Relaxed point defects in RbCsP2S6 (Pmmn)

Each is one defect in a periodic cell, named by the atoms that it adds and removes. Nearby atoms may have rearranged, and its site needn't be the most stable one. Unless it was free, the lattice is the bulk crystal's, which may come from another functional.

One S vacancy (Cs6P12Rb6S35, charge +2), loosely relaxed in r2SCAN:
59
Lattice="-7.139 0 8.8821 -7.139 -9.4446 0 7.139 -9.4446 8.8821" pbc="T T T"
S -7.369 -9.392 0.486
P -7.894 -8.299 2.068
S -1.567 -2.644 2.115
P 0.062 -1.62 2.095
S -7.336 -9.335 3.675
Cs -3.394 -9.408 4.441
Cs 0.046 -4.851 4.682
Cs -7.099 -4.539 4.701
S -3.495 -14.187 5.2
S -3.563 -4.709 5.266
P -3.549 -12.667 6.714
S -8.99 -11.682 6.747
S -5.253 -11.678 6.652
S 1.871 -11.693 6.667
S -1.864 -11.647 6.736
S -8.963 -7.194 6.693
S 1.898 -7.19 6.748
S -5.228 -7.216 6.786
S -1.843 -7.209 6.814
P -3.535 -6.211 6.817
P 3.588 -6.183 6.792
P -3.539 -3.25 6.832
S 5.279 -7.2 6.881
S -5.241 -2.236 6.898
S -3.579 -14.108 8.308
S -3.52 -4.728 8.378
Rb 0.019 -13.959 8.568
Rb -7.074 -4.881 8.72
Rb -7.097 -14.156 8.843
Rb 3.261 -9.504 8.807
Rb -10.425 -9.447 8.89
Rb -3.592 -9.486 8.997
S -0.096 -9.511 9.433
S -7.071 -9.415 9.47
S -1.852 -16.208 10.948
S -1.66 -12.071 11.005
S -8.814 -11.892 11.024
S -5.436 -11.928 11.025
S 1.72 -11.931 10.975
S -12.412 -11.699 11.005
P -0.019 -10.986 10.985
P -7.11 -10.897 11.023
P 0.006 -8.02 10.978
P -7.133 -7.936 11.023
S 1.752 -7.094 10.981
S -8.856 -6.963 11.007
S -5.473 -6.881 11.032
S -1.637 -6.944 10.991
S -0.07 -9.506 12.534
S -7.094 -9.411 12.578
Cs -3.572 -9.378 13.176
Cs -7.102 -14.204 13.361
Cs 3.314 -9.51 13.365
S -3.537 -14.164 14.081
P -3.554 -12.658 15.611
S -1.879 -11.615 15.633
P -3.512 -15.625 15.652
S -5.205 -16.63 15.753
S -3.503 -14.117 17.185

One S vacancy (Cs6P12Rb6S35, charge -2), loosely relaxed in r2SCAN:
59
Lattice="-7.139 0 8.8821 -7.139 -9.4446 0 7.139 -9.4446 8.8821" pbc="T T T"
S -7.151 -9.467 0.969
S -5.447 -6.819 2.118
S -1.702 -2.672 2.142
P -7.209 -7.873 2.467
P 0.042 -1.593 2.483
Cs -4.035 -9.489 4.162
Cs -10.255 -9.446 4.192
Cs -7.132 -4.823 4.492
Cs -0.004 -4.671 4.494
S -3.579 -14.156 5.178
S -3.562 -4.746 5.19
S -1.98 -11.538 6.609
S -5.23 -2.177 6.581
P -3.591 -12.66 6.723
S 1.884 -11.667 6.706
P 3.642 -6.182 6.745
P -3.584 -3.238 6.719
S -5.34 -11.755 6.824
S -9.008 -11.72 6.819
S -5.248 -7.252 6.76
S -9.016 -7.212 6.78
S -1.871 -7.185 6.808
S 1.95 -7.188 6.84
P -3.58 -6.203 6.767
S -3.398 -14.129 8.284
S -3.689 -4.703 8.296
Rb -0.006 -4.738 8.799
Rb -7.195 -4.559 8.83
Rb 0.084 -14.334 8.854
Rb -3.577 -9.443 8.946
Rb -10.971 -9.44 9.001
Rb 3.813 -9.449 9.037
S -7.213 -9.476 9.457
S 0.057 -9.416 9.455
S -1.764 -16.213 10.856
S -5.394 -2.697 10.909
S -5.46 -16.347 11.027
S -8.824 -12.002 11.017
S -5.443 -11.894 11.039
S -1.68 -11.877 10.995
S 1.706 -11.943 10.985
P -7.172 -10.942 11.021
P 0.039 -10.916 10.998
P -7.192 -7.981 11.004
P 0.022 -7.954 11.025
S -5.47 -7.023 11.013
S -1.701 -6.99 11.038
S -8.856 -6.949 10.995
S -7.252 -9.46 12.57
S 0.092 -9.441 12.569
Cs -3.587 -9.425 13.208
Cs -7.136 -14.141 13.454
S -3.55 -14.165 14.033
S -5.246 -16.671 15.516
S -1.823 -7.21 15.52
P -3.566 -15.653 15.591
P -3.565 -12.68 15.582
S -1.878 -11.666 15.555
S -3.578 -14.159 17.137

One S vacancy (Cs6P12Rb6S35, charge +1, atomic moments summing to 0.6 μB), loosely relaxed in r2SCAN:
59
Lattice="-7.139 0 8.8821 -7.139 -9.4446 0 7.139 -9.4446 8.8821" pbc="T T T"
S -7.187 -9.319 0.489
P -7.47 -7.895 2.002
P 0.04 -1.351 2.095
S -1.65 -2.331 2.162
S -7.117 -9.204 3.603
Cs -3.475 -9.509 4.397
Cs 0.03 -4.73 4.546
Cs -7.152 -4.697 4.615
S -3.552 -14.193 5.233
S -3.56 -4.753 5.183
S -8.993 -11.733 6.727
S -5.264 -11.689 6.743
S 1.865 -11.706 6.717
S -5.239 -7.249 6.715
S -1.848 -7.233 6.735
P -3.545 -6.244 6.736
P -3.553 -3.283 6.748
P -3.571 -12.695 6.772
S -1.882 -11.679 6.772
S -8.971 -7.207 6.776
S 1.883 -7.22 6.783
S 5.272 -7.219 6.828
P 3.574 -6.216 6.805
S -5.246 -2.27 6.768
S -3.581 -14.157 8.34
S -3.555 -4.763 8.295
Rb -0.022 -14.06 8.684
Rb 0.018 -4.752 8.82
Rb -7.115 -4.704 8.825
Rb -10.562 -9.542 8.901
Rb 3.449 -9.521 8.911
Rb -3.551 -9.459 9
S -0.013 -9.501 9.472
S -7.104 -9.447 9.452
S -1.97 -16.288 10.927
S -1.684 -11.998 11.041
S 1.691 -11.987 11.04
S -8.813 -11.928 11.008
S -5.426 -11.935 11.022
P -0.005 -10.973 11.034
P -7.114 -10.929 11.011
P -7.157 -7.964 11
P -0.006 -8.012 11.02
S -8.872 -6.98 11
S -1.69 -6.995 11.007
S 1.689 -7.002 11.03
S -5.494 -6.91 10.998
S -5.393 -2.299 10.984
S -0.006 -9.488 12.585
S -7.121 -9.435 12.56
Cs -3.563 -9.406 13.201
Cs 3.518 -9.474 13.295
Cs -7.143 -14.209 13.398
S -3.574 -14.213 14.109
P -3.573 -12.693 15.627
S -1.879 -11.685 15.613
P -3.532 -15.658 15.697
S -5.215 -16.681 15.778
S -3.533 -14.145 17.218

One Cs vacancy (Cs5P12Rb6S36, charge -1), relaxed in r2SCAN:
59
Lattice="-7.139 0 8.8821 -7.139 -9.4446 0 7.139 -9.4446 8.8821" pbc="T T T"
S -7.144 -9.547 0.527
S -5.446 -7.037 2.043
P -7.145 -8.021 2.055
S -1.685 -2.564 2.118
P -0.002 -1.546 2.106
S -7.149 -9.482 3.638
Cs -3.588 -9.392 4.328
Cs -0.054 -4.739 4.515
S -3.57 -14.166 5.177
S -3.741 -4.734 5.264
P -3.568 -12.68 6.728
S -8.959 -11.768 6.735
S 1.815 -11.762 6.73
S -5.262 -11.681 6.743
S -1.885 -11.663 6.708
S 1.883 -7.2 6.748
S 5.26 -7.219 6.725
P 3.579 -6.202 6.736
S -1.816 -7.122 6.752
P -3.566 -6.206 6.807
P -3.567 -3.241 6.792
S -5.183 -2.129 6.842
S -9.096 -7.321 6.875
S -5.175 -7.328 6.872
S -3.545 -14.16 8.286
Rb -7.146 -4.718 8.44
S -3.593 -4.717 8.356
Rb -0.005 -4.702 8.788
Rb 0.023 -14.172 8.944
Rb -10.727 -9.461 9.018
Rb -3.507 -9.449 8.979
Rb 3.536 -9.431 8.989
S -7.137 -9.452 9.444
S 0.013 -9.346 9.427
S -1.699 -16.476 10.908
S -1.686 -11.856 10.923
S 1.709 -11.858 10.937
S -5.458 -16.332 11.03
S -8.82 -11.934 11.026
S -5.443 -11.925 11.012
P -7.135 -10.919 11.009
P 0.013 -10.877 10.955
P -7.135 -7.951 10.985
P -0.003 -7.909 11.01
S -8.822 -6.943 10.979
S -5.447 -6.949 10.989
S -1.699 -6.906 11.036
S -5.448 -2.551 11.024
S 0.009 -9.413 12.538
S -7.139 -9.429 12.555
Cs -3.563 -9.484 13.22
Cs 3.582 -9.439 13.229
Cs -7.091 -14.158 13.47
S -3.402 -14.176 14.151
S -5.318 -16.582 15.621
P -3.577 -15.658 15.688
P -3.581 -12.686 15.682
S -1.965 -11.574 15.745
S -3.563 -14.166 17.24

One Rb vacancy (Cs6P12Rb5S36, charge -1), relaxed in r2SCAN:
59
Lattice="-7.139 0 8.8821 -7.139 -9.4446 0 7.139 -9.4446 8.8821" pbc="T T T"
S -7.121 -9.387 0.613
P -7.129 -7.878 2.146
S -5.445 -6.861 2.144
S -1.686 -2.394 2.208
S 1.703 -2.394 2.223
P 0.009 -1.406 2.189
S -7.128 -9.321 3.724
Cs -3.537 -9.451 4.302
Cs -0.003 -4.724 4.392
Cs -7.137 -4.726 4.893
S -3.56 -4.724 5.144
S -3.583 -14.172 5.201
S -5.155 -2.123 6.636
S -8.932 -11.752 6.741
S -5.261 -11.674 6.749
S -1.883 -11.682 6.747
S -9.126 -7.311 6.674
S -5.15 -7.319 6.65
S 5.265 -7.207 6.748
P -3.534 -6.205 6.704
P -3.534 -3.231 6.696
P -3.577 -12.685 6.754
S 1.799 -11.749 6.752
S 1.889 -7.222 6.767
S -1.793 -7.133 6.755
P 3.573 -6.206 6.76
S -3.68 -4.714 8.233
S -3.569 -14.165 8.31
Rb -0.039 -4.737 8.74
Rb 0.043 -14.143 8.833
Rb -10.72 -9.454 8.946
Rb -3.569 -9.416 8.946
Rb 3.588 -9.477 8.965
S -7.146 -9.486 9.458
S -0.001 -9.465 9.471
S -5.468 -16.393 10.995
S -1.683 -16.316 11
S -8.823 -12.01 10.973
S -5.444 -11.997 10.966
S -1.69 -11.946 11.048
P -7.138 -10.989 10.986
P -0.002 -10.941 11.041
P -7.145 -8.021 11.037
P -0.013 -7.967 11.008
S -1.704 -6.961 11.005
S 1.687 -11.944 11.055
S -8.835 -7.033 11.069
S -5.446 -7.042 11.07
S -7.143 -9.558 12.571
S -0.007 -9.434 12.577
Cs -3.611 -9.451 13.187
Cs 3.578 -9.412 13.16
Cs -7.151 -14.174 13.428
S -3.573 -14.169 14.034
S -1.984 -11.57 15.533
S -5.344 -16.573 15.644
P -3.604 -15.645 15.601
P -3.6 -12.682 15.592
S -3.46 -14.155 17.134

One interstitial S atom (Cs6P12Rb6S37, charge -2), loosely relaxed in r2SCAN:
61
Lattice="-7.139 0 8.8821 -7.139 -9.4446 0 7.139 -9.4446 8.8821" pbc="T T T"
P -6.642 -7.884 1.596
P -0.019 -1.654 2.052
S -1.8 -6.978 2.218
S -5.524 -6.433 2.447
S 1.68 -2.668 2.492
S -1.717 -2.565 2.648
S -7.013 -9.274 3.229
Cs -3.721 -9.392 4.373
Cs -0.004 -4.795 4.671
Cs -7.114 -4.564 4.797
S -3.608 -14.14 5.21
S -3.528 -4.737 5.17
S -5.062 -2.027 6.398
S 1.733 -11.669 6.607
P -3.484 -3.155 6.635
P 3.598 -6.231 6.71
P -3.575 -12.709 6.817
S -8.879 -11.715 6.811
S -1.92 -11.637 6.756
S -5.293 -7.162 6.81
S 1.895 -7.219 6.81
P -3.621 -6.123 6.798
S -5.273 -11.722 6.923
S -1.931 -7.144 6.896
S -9.101 -7.168 6.961
S -3.445 -14.228 8.314
S -3.726 -4.57 8.263
Rb -0.026 -4.689 8.828
Rb 0.03 -13.965 8.915
Rb 3.689 -9.703 8.92
Rb -11.026 -9.533 9.031
Rb -3.608 -9.394 8.991
Rb -7.281 -4.628 8.97
S -7.246 -1.207 8.999
S -7.251 -9.457 9.511
S 0.002 -9.311 9.45
S -1.531 -16.615 10.154
S -5.514 -16.249 11.016
S -1.689 -11.781 11.023
S 1.693 -11.768 11.041
P -0.002 -10.777 11.022
P -0.046 -7.832 11.006
S -5.551 -6.964 11.023
S -1.776 -6.875 11.006
S -8.887 -11.953 11.085
S -5.499 -11.914 11.064
P -7.207 -10.935 11.068
P -7.247 -7.97 11.06
S -2.213 -15.448 11.66
S -7.22 -9.447 12.623
S -0.005 -9.297 12.577
Cs -3.336 -18.581 13.068
Cs -3.647 -9.378 13.119
Cs -7.188 -14.18 13.489
S -3.636 -14.232 14.047
S -2.057 -11.586 15.32
S -1.897 -7.281 15.417
P -3.692 -12.656 15.474
P -3.644 -15.6 15.722
S -5.339 -16.593 15.753
S -3.625 -13.999 17.158

One interstitial S atom (Cs6P12Rb6S37, charge -1, atomic moments summing to 0.6 μB), loosely relaxed in r2SCAN:
61
Lattice="-7.139 0 8.8821 -7.139 -9.4446 0 7.139 -9.4446 8.8821" pbc="T T T"
S -0.023 -0.441 0.241
P -6.893 -7.918 1.927
P -0.021 -1.505 1.979
S -1.726 -2.493 2.253
S -5.552 -6.526 2.376
S -7.069 -9.322 3.482
Cs -3.63 -9.432 4.338
Cs -0.008 -4.662 4.549
Cs -7.113 -4.513 4.76
S -3.583 -14.127 5.176
S -3.546 -4.713 5.177
S 1.784 -11.696 6.716
S 1.854 -7.198 6.695
P 3.559 -6.216 6.684
P -3.524 -3.208 6.72
S -5.177 -2.153 6.696
P -3.581 -12.701 6.781
S -8.96 -11.669 6.751
S -5.272 -11.693 6.825
S -1.906 -11.664 6.782
S -5.262 -7.178 6.761
S -1.886 -7.194 6.768
P -3.571 -6.173 6.752
S -9.044 -7.202 6.924
S -3.546 -14.22 8.29
S -3.582 -4.677 8.289
Rb -0.007 -4.682 8.791
Rb -0.046 -14.059 8.875
Rb 3.509 -9.597 8.9
Rb -7.205 -4.617 8.851
Rb -10.795 -9.511 8.993
Rb -3.605 -9.41 8.976
S -0.057 -9.372 9.426
S -7.2 -9.43 9.473
S -1.712 -16.685 10.345
S -5.502 -16.33 10.966
S -5.476 -11.909 11.024
S -1.688 -11.856 11.044
S 1.686 -11.813 11.009
P -7.17 -10.906 11.032
P -0.016 -10.827 11.01
P -7.195 -7.938 11.022
P -0.059 -7.879 10.971
S -8.888 -6.943 11.048
S -5.505 -6.93 10.998
S -1.761 -6.885 10.987
S -8.852 -11.926 11.054
S -5.476 -2.552 11.085
S -2.344 -15.44 11.813
S -7.17 -9.419 12.584
S -0.017 -9.338 12.552
Cs -3.462 -18.687 13.125
Cs -3.598 -9.463 13.182
Cs -7.137 -14.186 13.455
S -3.597 -14.208 14.134
S -1.913 -7.248 15.491
P -3.656 -12.702 15.647
S -1.987 -11.655 15.641
S -5.285 -16.676 15.722
P -3.601 -15.656 15.737
S -3.644 -14.132 17.249

One interstitial Cs atom (Cs7P12Rb6S36, charge +1), relaxed in r2SCAN:
61
Lattice="-7.139 0 8.8821 -7.139 -9.4446 0 7.139 -9.4446 8.8821" pbc="T T T"
S -7.005 -9.547 0.576
P -6.984 -8.092 2.123
S -5.359 -6.998 2.148
P 0.062 -1.58 2.149
S -1.716 -6.821 2.173
S -1.666 -2.504 2.167
S -7.028 -9.518 3.697
Cs -3.549 -9.332 4.292
Cs -10.64 -9.403 4.429
Cs -7.045 -4.76 4.631
Cs -0.03 -4.734 4.552
S -3.61 -14.157 4.913
S -3.537 -4.739 5.206
P -3.59 -12.651 6.461
S -5.279 -11.652 6.518
S -1.903 -11.646 6.509
S 1.882 -7.225 6.54
P 3.559 -6.209 6.464
S -5.263 -7.212 6.748
P -3.573 -3.246 6.749
S -5.261 -2.235 6.712
S -9.022 -11.679 6.768
S -1.883 -7.222 6.804
P -3.569 -6.208 6.775
S 1.878 -11.679 7.038
S -8.99 -7.223 7.016
S -3.569 -14.154 7.993
S -3.604 -4.712 8.316
Rb -0.133 -4.666 8.699
Rb 0.112 -14.228 8.787
Rb -7.11 -4.711 8.828
Rb -3.661 -9.483 8.856
Rb -10.725 -9.562 9.025
Rb 3.634 -9.305 8.951
S 0.009 -9.467 9.389
S -7.304 -9.341 9.429
S -1.447 -11.973 10.95
S -5.569 -11.767 10.901
P -0.195 -8.012 10.932
S -1.909 -7.079 10.943
S 1.448 -6.922 10.905
S -1.57 -16.564 10.969
S -8.919 -11.892 11.011
S 1.909 -11.812 11.047
P 0.195 -10.882 10.978
P -7.293 -10.798 10.969
P -7.197 -7.865 11.003
S -5.465 -6.947 10.98
S -5.413 -2.617 11.042
Cs -3.571 -14.171 11.273
S -7.22 -9.374 12.548
S -0.009 -9.426 12.526
Cs -3.622 -9.57 13.211
Cs -7.207 -14.128 13.425
S -3.566 -14.168 14.461
S -1.881 -7.203 15.373
S -5.23 -16.68 15.902
S -1.875 -11.656 15.883
P -3.542 -15.677 15.978
P -3.558 -12.662 15.978
S -3.527 -14.169 17.522

One interstitial Rb atom (Cs6P12Rb7S36, charge +1), relaxed in r2SCAN:
61
Lattice="-7.139 0 8.8821 -7.139 -9.4446 0 7.139 -9.4446 8.8821" pbc="T T T"
S -7.023 -9.51 0.567
P -7.033 -8.051 2.118
S -5.409 -6.954 2.145
S -1.673 -2.488 2.138
P 0.048 -1.546 2.136
S -7.06 -9.489 3.687
Cs -3.562 -9.356 4.293
Cs -10.663 -9.441 4.398
Cs -0.025 -4.728 4.543
Cs -7.068 -4.749 4.634
S -3.604 -14.16 4.993
S -3.542 -4.73 5.208
P -3.586 -12.649 6.53
P 3.561 -6.212 6.544
S -5.276 -11.651 6.576
S -1.895 -11.652 6.566
S 1.877 -7.22 6.611
S -5.259 -7.214 6.746
S -5.261 -2.234 6.729
S -9.019 -11.68 6.775
S -1.88 -7.218 6.794
P -3.568 -6.207 6.771
P -3.571 -3.243 6.758
S -9.005 -7.236 6.943
S 1.88 -11.687 6.954
S -3.572 -14.149 8.069
S -3.595 -4.717 8.318
Rb -0.096 -4.687 8.709
Rb 0.082 -14.199 8.776
Rb -7.111 -4.713 8.824
Rb -3.63 -9.455 8.888
Rb -10.716 -9.534 9.016
Rb 3.627 -9.367 8.954
S 0.006 -9.451 9.416
S -7.263 -9.382 9.434
S -1.587 -11.911 10.946
S -5.51 -11.791 10.939
S -1.627 -16.539 10.958
S -8.87 -11.931 11.012
S 1.782 -11.901 11.031
P 0.105 -10.899 10.985
P -7.244 -10.836 10.984
P -0.104 -7.997 10.974
P -7.185 -7.897 11
S -5.461 -6.959 10.987
S -1.777 -6.987 10.981
S 1.593 -6.991 10.963
S -8.847 -6.856 11.029
S -5.423 -2.579 11.036
Rb -3.572 -14.166 11.242
S -0.012 -9.445 12.546
S -7.213 -9.395 12.553
Cs -3.615 -9.509 13.211
Cs -7.19 -14.143 13.453
S -3.562 -14.178 14.354
S -1.881 -7.205 15.45
S -5.247 -16.67 15.836
S -1.875 -11.661 15.797
P -3.552 -15.679 15.888
P -3.556 -12.669 15.879
S -3.53 -14.168 17.426

S in place of one Cs atom (Cs5P12Rb6S37, charge +1), loosely relaxed in r2SCAN:
60
Lattice="-7.139 0 8.8821 -7.139 -9.4446 0 7.139 -9.4446 8.8821" pbc="T T T"
S -7.136 -9.38 0.695
S -1.684 -2.494 2.143
P 0.007 -1.479 2.182
P -7.127 -7.956 2.308
S -5.429 -6.968 2.323
S -7.114 -9.528 3.796
Cs -3.515 -9.571 4.23
Cs -0.049 -4.796 4.47
S -3.573 -14.107 5.218
S -4.062 -4.649 5.163
S -7.145 -6.628 5.495
S -8.8 -7.362 6.529
S -5.51 -7.384 6.545
S 1.926 -11.798 6.746
S -2.341 -7.249 6.734
P -3.863 -6.036 6.682
P -3.777 -3.143 6.741
S -1.963 -2.409 6.691
P -3.571 -12.619 6.768
S -5.26 -11.603 6.75
S -1.873 -11.623 6.774
S 1.867 -7.143 6.761
S 5.252 -7.14 6.816
P 3.562 -6.132 6.784
S -5.327 -1.971 6.819
S -3.593 -14.09 8.33
S -3.886 -4.696 8.277
Rb -7.17 -4.419 8.727
Rb -7.107 -14.141 8.84
Rb 3.523 -9.322 9.02
Rb -0.062 -14.165 9.12
Rb -3.498 -9.579 9.131
Rb -10.694 -9.548 9.124
S -7.091 -9.51 9.315
S 0.013 -9.384 9.492
S -8.828 -6.935 10.7
S -5.451 -6.889 10.712
P -7.124 -7.923 10.758
S -5.437 -16.328 11.043
S -8.783 -11.909 11.006
S 1.696 -11.881 11.019
P -7.097 -10.89 10.967
P 0.015 -7.903 11.036
S -1.679 -6.893 11.025
S -5.446 -2.51 11.019
S -5.416 -11.901 11.055
S -1.691 -11.855 11.09
P 0.01 -10.876 11.06
S -1.684 -16.411 11.232
S -7.111 -9.301 12.413
S 0.021 -9.37 12.601
Cs 3.556 -9.551 13.062
Cs -3.553 -9.338 13.236
Cs -7.097 -14.143 13.479
S -3.163 -14.07 14.07
S -4.803 -16.734 15.632
P -3.324 -15.47 15.578
P -3.419 -12.567 15.663
S -1.851 -11.422 15.749
S -3.325 -14.15 17.185

S in place of one Cs atom (Cs5P12Rb6S37, charge -1), loosely relaxed in r2SCAN:
60
Lattice="-7.139 0 8.8821 -7.139 -9.4446 0 7.139 -9.4446 8.8821" pbc="T T T"
S -7.14 -9.58 0.505
P -7.149 -8.036 2.009
S -5.447 -7.058 1.998
S -1.696 -2.572 2.136
P -0.012 -1.561 2.105
S -7.159 -9.475 3.612
Cs -3.602 -9.379 4.328
Cs -0.07 -4.751 4.502
S -3.596 -14.158 5.136
S -3.754 -4.735 5.25
P -3.554 -12.677 6.693
S -8.946 -11.774 6.707
S -5.242 -11.67 6.736
S -1.87 -11.662 6.651
S 1.897 -7.205 6.719
S -1.823 -7.131 6.729
P 3.591 -6.202 6.687
P -3.567 -6.203 6.797
P -3.556 -3.243 6.777
S -5.164 -2.122 6.837
S -5.178 -7.319 6.872
S -9.073 -7.45 7.085
S -3.512 -14.165 8.243
S -3.566 -4.714 8.348
Rb -7.079 -4.723 8.464
Rb 0.007 -4.701 8.738
Rb 0.064 -14.168 8.939
Rb -3.501 -9.438 8.953
Rb 3.51 -9.354 9.023
Rb -10.745 -9.55 9.088
S -7.132 -9.448 9.431
S 0.022 -9.309 9.378
S -1.7 -16.489 10.828
S -1.694 -11.819 10.832
S 1.703 -11.83 10.894
P 0.007 -10.85 10.899
S -5.471 -16.295 11.007
S -8.83 -11.937 10.978
S -5.454 -11.948 10.971
P -7.138 -10.929 10.975
P -7.133 -7.963 10.992
P -0.01 -7.883 10.967
S -8.821 -6.961 11.007
S -5.443 -6.965 11.005
S -1.714 -6.895 10.986
S -5.459 -2.57 11.042
S -7.139 -9.463 12.542
S 0.004 -9.392 12.49
Cs -3.546 -9.552 13.218
Cs -3.55 -18.839 13.251
Cs -7.159 -14.146 13.382
S -1.01 -14.174 13.959
S -2.934 -14.187 14.141
S -5.271 -16.422 15.523
S -5.269 -11.91 15.534
S -1.869 -7.22 15.531
P -3.464 -15.697 15.807
P -3.466 -12.658 15.803
S -1.924 -11.474 15.95
S -3.444 -14.174 17.322

S in place of one Cs atom (Cs5P12Rb6S37, charge -3), loosely relaxed in r2SCAN:
60
Lattice="-7.139 0 8.8821 -7.139 -9.4446 0 7.139 -9.4446 8.8821" pbc="T T T"
S -7.188 -9.604 0.632
P -7.205 -8.032 2.099
S -5.487 -7.073 2.089
S -1.669 -2.627 2.299
S 1.703 -2.495 2.344
P -0.029 -1.556 2.262
S -7.266 -9.441 3.734
Cs -3.622 -9.365 4.378
Cs -0.023 -4.784 4.514
S -3.492 -14.151 5
S -3.988 -4.612 5.39
S 1.953 -7.215 6.526
S -1.888 -7.071 6.538
P 3.645 -6.222 6.538
P -3.523 -12.693 6.579
S -5.243 -11.73 6.641
S -1.874 -11.631 6.563
S -8.922 -11.858 6.785
P -3.622 -6.182 6.79
S -5.2 -7.352 6.916
S -9.087 -7.542 7.04
P -3.558 -3.25 6.998
S -5.082 -2.069 7.314
S -3.478 -14.19 8.108
Rb -7.148 -4.762 8.274
S -3.526 -4.816 8.451
Rb 0.064 -4.852 8.694
S -0.019 -8.978 8.885
Rb 0.032 -14.096 8.971
Rb -3.322 -9.394 8.997
Rb 3.243 -9.303 9.063
Rb -10.679 -9.448 9.265
S -7.13 -9.475 9.452
P -0.026 -7.956 10.58
S -1.713 -11.85 10.682
S -1.735 -16.465 10.887
S -5.463 -16.331 10.882
S 1.684 -11.871 10.888
S -5.473 -6.93 10.943
S -1.699 -6.843 10.851
S -5.446 -11.981 10.954
P -7.115 -10.951 11.009
P -7.122 -7.98 10.996
S -8.818 -11.936 11.061
S -8.836 -7.01 11.051
P -0.069 -11.408 11.751
S -0.069 -9.29 12.273
S -7.049 -9.462 12.559
Cs -7.017 -14.368 13.295
Cs -3.328 -9.905 13.327
Cs 3.287 -9.649 13.282
S -0.243 -12.006 13.633
S -2.988 -14.217 14.431
S -1.826 -7.251 15.457
S -5.264 -16.582 15.562
S -5.349 -12.071 15.611
P -3.488 -15.765 15.809
P -3.563 -12.819 15.968
S -2.13 -11.553 16.369
S -3.568 -14.371 17.451

S in place of one Cs atom (Cs5P12Rb6S37, charge -2, atomic moments summing to 0.6 μB), loosely relaxed in r2SCAN:
60
Lattice="-7.139 0 8.8821 -7.139 -9.4446 0 7.139 -9.4446 8.8821" pbc="T T T"
S -7.181 -9.608 0.559
P -7.135 -8.089 2.084
S -5.414 -7.142 2.067
P 0.017 -1.616 2.134
S -1.631 -2.674 2.184
S -7.156 -9.552 3.664
Cs -3.573 -9.451 4.32
Cs -0.012 -4.786 4.513
S -3.497 -14.168 5.131
S -3.794 -4.646 5.158
S 1.903 -7.211 6.629
S -1.901 -7.1 6.606
P -3.593 -12.687 6.689
S -8.957 -11.785 6.713
S -5.319 -11.74 6.672
S -1.949 -11.614 6.702
S -5.256 -7.267 6.693
S 5.266 -7.252 6.745
P -3.636 -6.155 6.656
P 3.602 -6.217 6.683
P -3.588 -3.209 6.74
S -5.177 -2.071 6.847
S 1.756 -11.93 6.87
S -9.098 -7.426 7.068
S -3.562 -14.174 8.239
S -3.641 -4.731 8.263
Rb -7.15 -4.712 8.374
Rb -0.064 -4.909 8.815
Rb -3.54 -9.201 8.929
Rb -10.733 -9.567 9.088
Rb 3.334 -9.337 9.071
Rb 0.121 -14.126 9.155
S -0.038 -9.137 9.235
S -7.135 -9.499 9.422
S -1.331 -11.317 10.304
S -1.664 -16.504 10.948
S -5.389 -11.978 10.943
P -0.032 -8.047 10.944
S -5.498 -6.926 10.896
P -7.075 -10.968 10.987
P -7.144 -7.994 10.959
S -8.859 -7.038 11.028
S 1.647 -6.948 11.022
S -5.397 -2.575 11.024
S -8.759 -11.987 11.05
S 1.928 -11.805 11.149
S -1.727 -7.008 11.189
P 0.091 -11.398 11.781
S -7.037 -9.472 12.528
S 0.046 -9.408 12.63
S -0.696 -12.605 13.107
Cs -3.566 -18.792 13.258
Cs -3.389 -9.764 13.272
Cs -7.003 -14.285 13.472
S -3.243 -14.209 14.401
S -5.302 -16.603 15.733
P -3.549 -15.714 15.88
P -3.6 -12.752 15.949
S -2.084 -11.536 16.169
S -3.55 -14.264 17.473

S in place of one Rb atom (Cs6P12Rb5S37, charge +1), loosely relaxed in r2SCAN:
60
Lattice="-7.139 0 8.8821 -7.139 -9.4446 0 7.139 -9.4446 8.8821" pbc="T T T"
S -7.121 -9.261 0.603
S -1.711 -2.358 2.035
P -0.007 -1.385 2.072
P -7.134 -7.857 2.232
S -5.453 -6.833 2.279
S -7.124 -9.407 3.707
Cs -3.56 -9.535 4.231
Cs -0.03 -4.714 4.251
S -3.584 -14.108 5.183
S -3.764 -4.72 5.219
S -5.31 -1.986 6.592
P -3.579 -12.628 6.74
S -5.264 -11.609 6.728
S 1.849 -7.144 6.722
P 3.543 -6.137 6.744
P -3.751 -3.138 6.735
S -1.878 -11.635 6.753
S 5.236 -7.147 6.764
P -3.825 -6.035 6.836
S -1.954 -2.369 6.823
S 1.94 -11.83 6.889
S -8.789 -7.371 6.852
S -5.488 -7.383 6.89
S -2.32 -7.267 6.853
S -7.141 -6.665 7.94
S -3.602 -14.104 8.299
S -10.194 -4.647 8.335
S -4.066 -4.624 8.324
Rb 0.022 -4.694 8.782
Rb -0.058 -14.133 8.883
Rb 3.574 -9.349 8.937
Rb -10.708 -9.571 9.098
Rb -3.576 -9.605 9.117
S -7.146 -9.603 9.419
S -0.007 -9.406 9.438
S -5.471 -7.02 10.849
P -7.162 -8.032 10.888
S -8.872 -7.053 10.859
S -5.465 -2.403 10.939
S -5.435 -16.362 10.987
S -1.695 -11.88 11.032
S 1.679 -11.888 11.001
P -7.138 -11 11.041
P -0.005 -10.867 11.006
P 0.003 -7.908 10.982
S -1.679 -6.892 10.97
S -8.818 -12.026 11.079
S -5.44 -11.995 11.098
S -1.693 -16.298 11.154
S -7.153 -9.429 12.515
S -0.009 -9.378 12.552
Cs 3.6 -9.466 13.039
Cs -3.618 -9.319 13.179
Cs -7.112 -14.197 13.48
Cs -0.01 -13.935 13.462
S -3.398 -14.154 14.118
S -1.85 -11.422 15.493
S -4.836 -16.71 15.738
P -3.322 -15.485 15.72
P -3.399 -12.583 15.651
